Relaxed structures from a DFT study of these cases:
- atomic O on the Ir(111) surface; 1.7 O atoms/nm²
- subsurface interstitial O under the Ir(111) surface; 1.7 O atoms/nm²
- inward diffusion of O at the Ir(111) surface; 1.7 O atoms/nm²
- outward diffusion of O at the Ir(111) surface; 1.7 O atoms/nm²
- the transition state for diffusion of O into the Ir(111) surface; 1.7 O atoms/nm²

They can include metastable forms, forms that only their symmetry keeps from distorting, and reference structures, such as a clean host or a free molecule. Many lattices were held, and may come from another functional. Learned potentials proposed many of the starting structures, and made any amorphous part.

A slab (54 Ir and 1 O atoms), relaxed in rev-vdW-DF2 with the first 18 atoms held:
55
Lattice="8.1915 0 0 -4.0958 7.0941 0 0 0 24.6" pbc="T T F"
Ir 1.365 0.788 5.5
Ir 4.096 0.788 5.5
Ir 6.826 0.788 5.5
Ir 0 3.153 5.5
Ir 2.731 3.153 5.5
Ir 5.461 3.153 5.5
Ir -1.365 5.518 5.5
Ir 1.365 5.518 5.5
Ir 4.096 5.518 5.5
Ir 0 0 7.73
Ir 2.731 0 7.73
Ir 5.461 0 7.73
Ir -1.365 2.365 7.73
Ir 1.365 2.365 7.73
Ir 4.096 2.365 7.73
Ir -2.73 4.729 7.73
Ir 0 4.729 7.73
Ir 2.73 4.729 7.73
Ir 0 1.572 9.942
Ir 2.732 1.575 9.935
Ir 5.459 1.575 9.935
Ir -1.369 3.943 9.942
Ir 1.369 3.943 9.942
Ir 4.096 3.941 9.937
Ir -2.731 6.306 9.937
Ir 0 6.308 9.935
Ir 2.731 6.306 9.937
Ir 0 3.153 12.134
Ir 1.364 0.79 12.176
Ir 4.096 0.788 12.169
Ir 6.827 0.79 12.176
Ir 2.728 3.153 12.176
Ir 5.463 3.153 12.176
Ir -1.364 5.516 12.176
Ir 1.364 5.516 12.176
Ir 4.096 5.517 12.165
Ir 0 0.003 14.384
Ir 2.736 0.004 14.384
Ir 5.455 0.004 14.384
Ir 1.375 2.359 14.391
Ir 4.095 2.358 14.384
Ir 6.816 2.359 14.391
Ir -2.728 4.728 14.384
Ir 0 4.741 14.391
Ir 2.728 4.728 14.384
Ir 0 1.579 16.551
Ir 2.679 1.606 16.641
Ir 5.512 1.606 16.641
Ir -1.363 3.94 16.551
Ir 1.362 3.94 16.551
Ir 4.096 3.977 16.562
Ir 0 6.247 16.641
Ir -2.762 6.288 16.562
Ir 2.761 6.288 16.562
O 4.095 0.788 17.887

A slab (54 Ir and 1 O atoms), relaxed in rev-vdW-DF2 with the first 18 atoms held:
55
Lattice="8.1915 0 0 -4.0958 7.0941 0 0 0 24.6" pbc="T T F"
Ir 1.365 0.788 5.5
Ir 4.096 0.788 5.5
Ir 6.826 0.788 5.5
Ir 0 3.153 5.5
Ir 2.731 3.153 5.5
Ir 5.461 3.153 5.5
Ir -1.365 5.518 5.5
Ir 1.365 5.518 5.5
Ir 4.096 5.518 5.5
Ir 0 0 7.73
Ir 2.731 0 7.73
Ir 5.461 0 7.73
Ir -1.365 2.365 7.73
Ir 1.365 2.365 7.73
Ir 4.096 2.365 7.73
Ir -2.73 4.729 7.73
Ir 0 4.729 7.73
Ir 2.73 4.729 7.73
Ir 0 1.577 9.941
Ir 2.731 1.577 9.938
Ir 5.46 1.577 9.938
Ir -1.364 3.942 9.935
Ir 1.364 3.942 9.935
Ir 4.096 3.94 9.938
Ir -2.73 6.306 9.941
Ir 0 6.305 9.935
Ir 2.73 6.306 9.941
Ir 1.368 0.791 12.174
Ir 4.096 0.787 12.168
Ir 6.823 0.791 12.174
Ir 0 3.149 12.171
Ir 2.729 3.154 12.168
Ir 5.462 3.154 12.168
Ir -1.369 5.52 12.171
Ir 1.369 5.521 12.171
Ir 4.096 5.514 12.174
Ir 0 0.001 14.365
Ir -1.362 2.378 14.395
Ir 1.362 2.378 14.395
Ir 4.096 2.365 14.364
Ir -2.718 4.726 14.396
Ir 0 4.73 14.358
Ir 2.718 4.726 14.396
Ir -1.356 7.086 14.395
Ir 1.356 7.086 14.395
Ir 0 1.544 16.555
Ir 2.737 1.581 16.558
Ir 5.455 1.581 16.558
Ir -1.424 3.908 16.635
Ir 1.424 3.908 16.635
Ir 4.096 3.934 16.558
Ir -2.759 6.323 16.554
Ir 2.759 6.323 16.555
Ir 0 6.374 16.634
O 0 4.73 17.858

A slab (54 Ir and 1 O atoms), relaxed in rev-vdW-DF2 with the first 18 atoms held:
55
Lattice="8.1915 0 0 -4.0958 7.0941 0 0 0 24.6" pbc="T T F"
Ir 1.365 0.788 5.5
Ir 4.096 0.788 5.5
Ir 6.826 0.788 5.5
Ir 0 3.153 5.5
Ir 2.731 3.153 5.5
Ir 5.461 3.153 5.5
Ir -1.365 5.518 5.5
Ir 1.365 5.518 5.5
Ir 4.096 5.518 5.5
Ir 0 0 7.73
Ir 2.731 0 7.73
Ir 5.461 0 7.73
Ir -1.365 2.365 7.73
Ir 1.365 2.365 7.73
Ir 4.096 2.365 7.73
Ir -2.73 4.729 7.73
Ir 0 4.729 7.73
Ir 2.73 4.729 7.73
Ir -1.365 3.899 9.913
Ir -2.769 6.33 9.912
Ir 0.039 6.33 9.912
Ir -0.001 1.578 9.951
Ir 2.73 1.582 9.958
Ir 5.462 1.578 9.951
Ir 1.368 3.941 9.959
Ir 4.093 3.941 9.959
Ir 2.73 6.309 9.951
Ir -1.366 5.521 11.89
Ir 1.37 0.79 12.213
Ir 4.09 0.79 12.213
Ir 6.826 0.793 12.229
Ir 0 3.162 12.214
Ir 2.73 3.157 12.2
Ir 5.46 3.162 12.214
Ir 1.36 5.52 12.213
Ir 4.1 5.52 12.213
O -1.366 5.525 13.818
Ir 0.002 0.006 14.463
Ir 5.457 0.006 14.463
Ir -1.366 2.376 14.463
Ir 1.367 2.374 14.461
Ir 4.092 2.374 14.461
Ir 2.73 4.734 14.46
Ir 2.729 0.213 14.599
Ir 0.177 4.634 14.599
Ir 5.282 4.634 14.599
Ir -0.011 1.578 16.661
Ir 2.729 1.631 16.747
Ir 5.469 1.578 16.662
Ir 1.405 3.924 16.745
Ir 4.053 3.924 16.745
Ir -1.366 3.952 16.678
Ir -2.728 6.31 16.677
Ir -0.005 6.311 16.677
Ir 2.729 6.324 16.66

A slab (54 Ir and 1 O atoms), relaxed in rev-vdW-DF2 with the first 18 atoms held:
55
Lattice="8.1915 0 0 -4.0958 7.0941 0 0 0 24.6" pbc="T T F"
Ir 1.365 0.788 5.5
Ir 4.096 0.788 5.5
Ir 6.826 0.788 5.5
Ir 0 3.153 5.5
Ir 2.731 3.153 5.5
Ir 5.461 3.153 5.5
Ir -1.365 5.518 5.5
Ir 1.365 5.518 5.5
Ir 4.096 5.518 5.5
Ir 0 0 7.73
Ir 2.731 0 7.73
Ir 5.461 0 7.73
Ir -1.365 2.365 7.73
Ir 1.365 2.365 7.73
Ir 4.096 2.365 7.73
Ir -2.73 4.729 7.73
Ir 0 4.729 7.73
Ir 2.73 4.729 7.73
Ir 0 1.576 9.937
Ir 2.726 1.575 9.931
Ir 5.465 1.574 9.931
Ir -1.363 3.943 9.944
Ir 1.363 3.943 9.944
Ir 4.095 3.946 9.93
Ir -2.731 6.307 9.938
Ir 0 6.304 9.944
Ir 2.731 6.307 9.937
Ir 4.095 0.773 12.146
Ir 2.716 3.162 12.146
Ir 5.474 3.162 12.146
Ir 1.369 0.792 12.177
Ir 6.821 0.792 12.177
Ir -0.001 3.146 12.188
Ir -1.373 5.523 12.188
Ir 1.372 5.523 12.188
Ir 4.095 5.513 12.177
Ir 4.095 2.366 14.245
Ir -0.001 0.001 14.39
Ir 2.738 0.017 14.402
Ir 5.452 0.017 14.402
Ir 1.382 2.366 14.402
Ir 6.808 2.366 14.402
Ir -0.001 4.73 14.393
Ir 2.739 4.716 14.402
Ir 5.451 4.716 14.402
O 4.095 2.367 16.324
Ir -0.001 1.632 16.58
Ir -1.374 3.938 16.59
Ir 1.372 3.939 16.59
Ir -2.684 6.28 16.58
Ir -0.001 6.316 16.59
Ir 2.682 6.281 16.581
Ir 2.456 1.42 16.838
Ir 5.733 1.42 16.84
Ir 4.095 4.259 16.839

A slab (54 Ir and 1 O atoms), relaxed in rev-vdW-DF2 with the first 18 atoms held:
55
Lattice="8.1915 0 0 -4.0958 7.0941 0 0 0 24.6" pbc="T T F"
Ir 1.365 0.788 5.5
Ir 4.096 0.788 5.5
Ir 6.826 0.788 5.5
Ir 0 3.153 5.5
Ir 2.731 3.153 5.5
Ir 5.461 3.153 5.5
Ir -1.365 5.518 5.5
Ir 1.365 5.518 5.5
Ir 4.096 5.518 5.5
Ir 0 0 7.73
Ir 2.731 0 7.73
Ir 5.461 0 7.73
Ir -1.365 2.365 7.73
Ir 1.365 2.365 7.73
Ir 4.096 2.365 7.73
Ir -2.73 4.729 7.73
Ir 0 4.729 7.73
Ir 2.73 4.729 7.73
Ir -0.002 1.575 9.943
Ir 2.732 1.575 9.943
Ir 5.461 1.57 9.949
Ir -1.375 3.947 9.917
Ir 1.365 3.943 9.943
Ir 4.106 3.947 9.917
Ir -2.73 6.294 9.917
Ir 0.006 6.309 9.949
Ir 2.724 6.309 9.949
Ir 1.365 0.587 12.112
Ir -0.174 3.253 12.112
Ir 2.904 3.253 12.112
Ir 4.089 0.792 12.205
Ir 6.833 0.792 12.206
Ir 5.461 3.141 12.223
Ir -1.355 5.524 12.223
Ir 1.365 5.51 12.205
Ir 4.085 5.524 12.223
O 1.365 2.365 12.925
Ir 5.459 0 14.43
Ir 0.009 0.011 14.457
Ir 2.719 0.011 14.456
Ir -1.352 2.368 14.457
Ir 4.081 2.368 14.456
Ir 0.002 4.715 14.456
Ir 2.726 4.715 14.456
Ir 5.459 4.73 14.476
Ir 1.363 2.365 14.888
Ir 5.459 1.564 16.657
Ir -1.355 3.935 16.65
Ir 4.083 3.935 16.65
Ir -2.732 6.319 16.65
Ir 0.012 6.314 16.658
Ir 2.717 6.312 16.657
Ir -0.101 1.519 16.774
Ir 2.829 1.519 16.773
Ir 1.363 4.057 16.773

A slab (54 Ir and 1 O atoms), relaxed in rev-vdW-DF2 with the first 18 atoms held:
55
Lattice="8.1915 0 0 -4.0958 7.0941 0 0 0 24.6" pbc="T T F"
Ir 1.365 0.788 5.5
Ir 4.096 0.788 5.5
Ir 6.826 0.788 5.5
Ir 0 3.153 5.5
Ir 2.731 3.153 5.5
Ir 5.461 3.153 5.5
Ir -1.365 5.518 5.5
Ir 1.365 5.518 5.5
Ir 4.096 5.518 5.5
Ir 0 0 7.73
Ir 2.731 0 7.73
Ir 5.461 0 7.73
Ir -1.365 2.365 7.73
Ir 1.365 2.365 7.73
Ir 4.096 2.365 7.73
Ir -2.73 4.729 7.73
Ir 0 4.729 7.73
Ir 2.73 4.729 7.73
Ir 0 1.576 9.947
Ir 2.733 1.577 9.94
Ir 5.46 1.578 9.94
Ir -1.367 3.942 9.94
Ir 1.367 3.943 9.94
Ir 4.095 3.941 9.904
Ir -2.731 6.304 9.94
Ir -0.001 6.305 9.938
Ir 2.731 6.304 9.94
Ir 2.741 3.159 12.15
Ir 5.45 3.158 12.15
Ir 4.095 5.506 12.15
Ir 1.367 0.788 12.181
Ir 4.096 0.779 12.181
Ir 6.827 0.789 12.181
Ir 0 3.154 12.181
Ir -1.357 5.522 12.181
Ir 1.357 5.523 12.182
Ir 2.721 0.006 14.422
Ir 5.472 0.006 14.425
Ir 1.507 2.447 14.358
Ir 4.097 2.364 14.393
Ir 6.687 2.446 14.353
Ir 0 4.718 14.423
Ir 2.731 4.731 14.393
Ir 5.458 4.728 14.394
Ir 4.097 6.933 14.353
O 0 1.577 15.329
Ir 2.746 1.565 16.636
Ir 5.457 1.571 16.641
Ir 4.086 3.935 16.582
Ir -1.361 3.956 16.637
Ir 1.362 3.961 16.636
Ir -2.715 6.303 16.637
Ir -0.006 6.303 16.592
Ir 2.724 6.304 16.641
Ir -0.026 1.561 17.264

A slab (54 Ir and 1 O atoms), relaxed in rev-vdW-DF2 with the first 18 atoms held:
55
Lattice="8.1915 0 0 -4.0958 7.0941 0 0 0 24.6" pbc="T T F"
Ir 1.365 0.788 5.5
Ir 4.096 0.788 5.5
Ir 6.826 0.788 5.5
Ir 0 3.153 5.5
Ir 2.731 3.153 5.5
Ir 5.461 3.153 5.5
Ir -1.365 5.518 5.5
Ir 1.365 5.518 5.5
Ir 4.096 5.518 5.5
Ir 0 0 7.73
Ir 2.731 0 7.73
Ir 5.461 0 7.73
Ir -1.365 2.365 7.73
Ir 1.365 2.365 7.73
Ir 4.096 2.365 7.73
Ir -2.73 4.729 7.73
Ir 0 4.729 7.73
Ir 2.73 4.729 7.73
Ir -0.002 1.573 9.938
Ir 2.738 1.578 9.941
Ir 5.462 1.579 9.935
Ir -1.361 3.937 9.935
Ir 1.368 3.948 9.933
Ir 4.097 3.942 9.938
Ir -2.725 6.314 9.933
Ir -0.002 6.307 9.936
Ir 2.734 6.307 9.928
Ir 1.385 0.798 12.142
Ir -0.005 3.17 12.128
Ir 4.098 5.517 12.138
Ir 4.085 0.794 12.201
Ir 6.832 0.786 12.174
Ir 2.704 3.14 12.17
Ir 5.429 3.15 12.166
Ir -1.382 5.526 12.162
Ir 1.376 5.506 12.177
Ir 6.768 2.395 14.333
Ir 2.75 4.713 14.343
Ir -0.008 4.768 14.347
O 0.574 1.887 14.407
Ir 4.061 2.371 14.409
Ir 5.455 4.711 14.43
Ir 4.133 7.004 14.377
Ir -1.348 7.052 14.401
Ir 1.383 7.073 14.425
Ir 1.308 3.057 15.864
Ir 5.549 1.627 16.587
Ir -1.147 3.842 16.596
Ir 3.935 3.882 16.595
Ir 0.034 6.238 16.606
Ir -2.695 6.353 16.608
Ir 2.968 1.383 16.714
Ir 2.807 6.352 16.65
Ir -0.144 1.406 17.235
Ir 1.465 4.545 17.744
